Relaxed structures: Sc3IrGa2Al3

Films of Sc3IrGa2Al3 with (10-10) faces were cut to different thicknesses. Each has the bulk's composition, and bare surfaces. Indices refer to the conventional cell of the ordered crystal (P-62m). The in-plane lattice was held at the bulk's, and all atoms relaxed.

Sc3IrGa2Al3 (P-62m), relaxed in PBEsol:
{"group": "P-62m", "cell": {"a": 6.625, "c": 4.09}, "sites": [["Al", "3g", 0, 0.7623, 0.5], ["Ga", "2d", "1/3", "2/3", 0.5], ["Ir", "1a", 0, 0, 0], ["Sc", "3f", 0, 0.4189, 0]]}

The (10-10) surface of Sc3IrGa2Al3 (P-62m), 5.7 Å film, relaxed in r2SCAN:
9
Lattice="6.6548 0 0 0 4.1208 0 0 0 17.8075" pbc="T T F"
Sc 4.677 0 6.646
Ga 6.649 2.06 6.926
Al 2.516 2.06 7.551
Sc 0.578 0 8.904
Ir 3.407 0 8.904
Al 4.931 2.06 8.904
Al 2.516 2.06 10.256
Ga 6.649 2.06 10.882
Sc 4.677 0 11.162

The (10-10) surface of Sc3IrGa2Al3 (P-62m), 5.7 Å film, relaxed in PBEsol:
9
Lattice="6.6253 0 0 0 4.0899 0 0 0 17.8075" pbc="T T F"
Sc 4.649 0 6.65
Ga 6.616 2.045 6.896
Al 2.502 2.045 7.548
Sc 0.576 0 8.904
Ir 3.393 0 8.904
Al 4.936 2.045 8.904
Al 2.502 2.045 10.26
Ga 6.616 2.045 10.912
Sc 4.649 0 11.157

The (10-10) surface of Sc3IrGa2Al3 (P-62m), 11.5 Å film, relaxed in r2SCAN:
18
Lattice="6.6548 0 0 0 4.1208 0 0 0 23.5453" pbc="T T F"
Sc 4.736 0 6.626
Ga 6.602 2.06 6.819
Al 2.42 2.06 7.61
Sc 0.547 0 8.842
Ir 3.358 0 8.829
Al 4.937 2.06 8.875
Al 2.58 2.06 10.272
Ga 0.032 2.06 10.809
Sc 4.733 0 11.283
Sc 1.405 0 12.262
Ga 3.36 2.06 12.737
Al 5.908 2.06 13.274
Ir 0.031 0 14.716
Sc 3.875 0 14.704
Al 1.61 2.06 14.67
Al 5.747 2.06 15.936
Ga 3.275 2.06 16.726
Sc 1.409 0 16.92

The (10-10) surface of Sc3IrGa2Al3 (P-62m), 11.5 Å film, relaxed in PBEsol:
18
Lattice="6.6253 0 0 0 4.0899 0 0 0 23.5453" pbc="T T F"
Sc 4.677 0 6.652
Ga 6.569 2.045 6.832
Al 2.421 2.045 7.597
Sc 0.552 0 8.854
Ir 3.349 0 8.863
Al 4.928 2.045 8.896
Al 2.564 2.045 10.279
Ga 0.036 2.045 10.813
Sc 4.718 0 11.296
Sc 1.405 0 12.25
Ga 3.348 2.045 12.732
Al 5.877 2.045 13.267
Al 1.615 2.045 14.649
Ir 0.036 0 14.683
Sc 3.865 0 14.691
Al 5.733 2.045 15.948
Ga 3.257 2.045 16.713
Sc 1.364 0 16.894

The (10-10) surface of Sc3IrGa2Al3 (P-62m), 17.2 Å film, relaxed in r2SCAN:
27
Lattice="6.6548 0 0 0 4.1208 0 0 0 29.283" pbc="T T F"
Sc 4.73 0 6.612
Ga 6.598 2.06 6.81
Al 2.421 2.06 7.593
Sc 0.538 0 8.831
Ir 3.351 0 8.823
Al 4.931 2.06 8.866
Al 2.571 2.06 10.259
Ga 0.021 2.06 10.798
Sc 4.743 0 11.289
Sc 1.388 0 12.245
Ga 3.343 2.06 12.721
Al 5.877 2.06 13.279
Ir 0.017 0 14.642
Sc 3.884 0 14.642
Al 1.584 2.06 14.642
Al 5.877 2.06 16.004
Ga 3.343 2.06 16.562
Sc 1.388 0 17.038
Sc 4.743 0 17.994
Ga 0.021 2.06 18.485
Al 2.571 2.06 19.024
Al 4.931 2.06 20.417
Sc 0.538 0 20.452
Ir 3.351 0 20.46
Al 2.421 2.06 21.69
Ga 6.598 2.06 22.473
Sc 4.73 0 22.671

The (10-10) surface of Sc3IrGa2Al3 (P-62m), 17.2 Å film, relaxed in PBEsol:
27
Lattice="6.6253 0 0 0 4.0899 0 0 0 29.283" pbc="T T F"
Sc 4.669 0 6.65
Ga 6.564 2.045 6.835
Al 2.42 2.045 7.591
Sc 0.542 0 8.855
Ir 3.341 0 8.868
Al 4.92 2.045 8.898
Al 2.553 2.045 10.278
Ga 0.024 2.045 10.814
Sc 4.725 0 11.309
Sc 1.387 0 12.252
Ga 3.33 2.045 12.729
Al 5.851 2.045 13.277
Ir 0.019 0 14.642
Sc 3.868 0 14.642
Al 1.59 2.045 14.642
Al 5.851 2.045 16.006
Ga 3.33 2.045 16.554
Sc 1.387 0 17.031
Sc 4.725 0 17.974
Ga 0.024 2.045 18.469
Al 2.553 2.045 19.005
Sc 0.542 0 20.428
Ir 3.341 0 20.415
Al 4.92 2.045 20.385
Al 2.42 2.045 21.692
Ga 6.564 2.045 22.448
Sc 4.669 0 22.633

The (10-10) surface of Sc3IrGa2Al3 (P-62m), 23.0 Å film, relaxed in r2SCAN:
36
Lattice="6.6548 0 0 0 4.1208 0 0 0 35.0208" pbc="T T F"
Sc 4.725 0 6.595
Ga 6.591 2.06 6.788
Al 2.416 2.06 7.578
Sc 0.534 0 8.817
Ir 3.349 0 8.806
Al 4.93 2.06 8.852
Al 2.569 2.06 10.244
Ga 0.019 2.06 10.783
Sc 4.739 0 11.274
Sc 1.384 0 12.234
Ga 3.342 2.06 12.706
Al 5.881 2.06 13.265
Ir 0.011 0 14.637
Sc 3.879 0 14.631
Al 1.583 2.06 14.63
Al 5.873 2.06 15.994
Ga 3.335 2.06 16.548
Sc 1.405 0 17.044
Sc 4.732 0 17.977
Ga 0.007 2.06 18.473
Al 2.546 2.06 19.027
Sc 0.552 0 20.39
Ir 3.339 0 20.384
Al 4.91 2.06 20.391
Al 2.553 2.06 21.756
Ga 0.014 2.06 22.315
Sc 4.712 0 22.787
Sc 1.412 0 23.746
Ga 3.346 2.06 24.238
Al 5.896 2.06 24.777
Ir 0.021 0 26.214
Sc 3.862 0 26.204
Al 1.603 2.06 26.169
Al 5.744 2.06 27.443
Ga 3.264 2.06 28.233
Sc 1.397 0 28.425

The (10-10) surface of Sc3IrGa2Al3 (P-62m), 23.0 Å film, relaxed in PBEsol:
36
Lattice="6.6253 0 0 0 4.0899 0 0 0 35.0208" pbc="T T F"
Sc 4.663 0 6.648
Ga 6.557 2.045 6.829
Al 2.415 2.045 7.59
Sc 0.538 0 8.855
Ir 3.337 0 8.866
Al 4.918 2.045 8.898
Al 2.549 2.045 10.276
Ga 0.021 2.045 10.813
Sc 4.72 0 11.308
Sc 1.382 0 12.253
Ga 3.327 2.045 12.727
Al 5.852 2.045 13.277
Ir 0.015 0 14.649
Sc 3.863 0 14.643
Al 1.587 2.045 14.642
Al 5.846 2.045 16.007
Ga 3.323 2.045 16.553
Sc 1.401 0 17.045
Sc 4.713 0 17.976
Ga 0.01 2.045 18.468
Al 2.533 2.045 19.014
Sc 0.55 0 20.377
Ir 3.328 0 20.372
Al 4.899 2.045 20.378
Al 2.539 2.045 21.744
Ga 0.014 2.045 22.294
Sc 4.695 0 22.767
Sc 1.408 0 23.713
Ga 3.333 2.045 24.207
Al 5.862 2.045 24.745
Al 1.605 2.045 26.123
Ir 0.025 0 26.155
Sc 3.851 0 26.165
Al 5.728 2.045 27.431
Ga 3.245 2.045 28.192
Sc 1.351 0 28.372
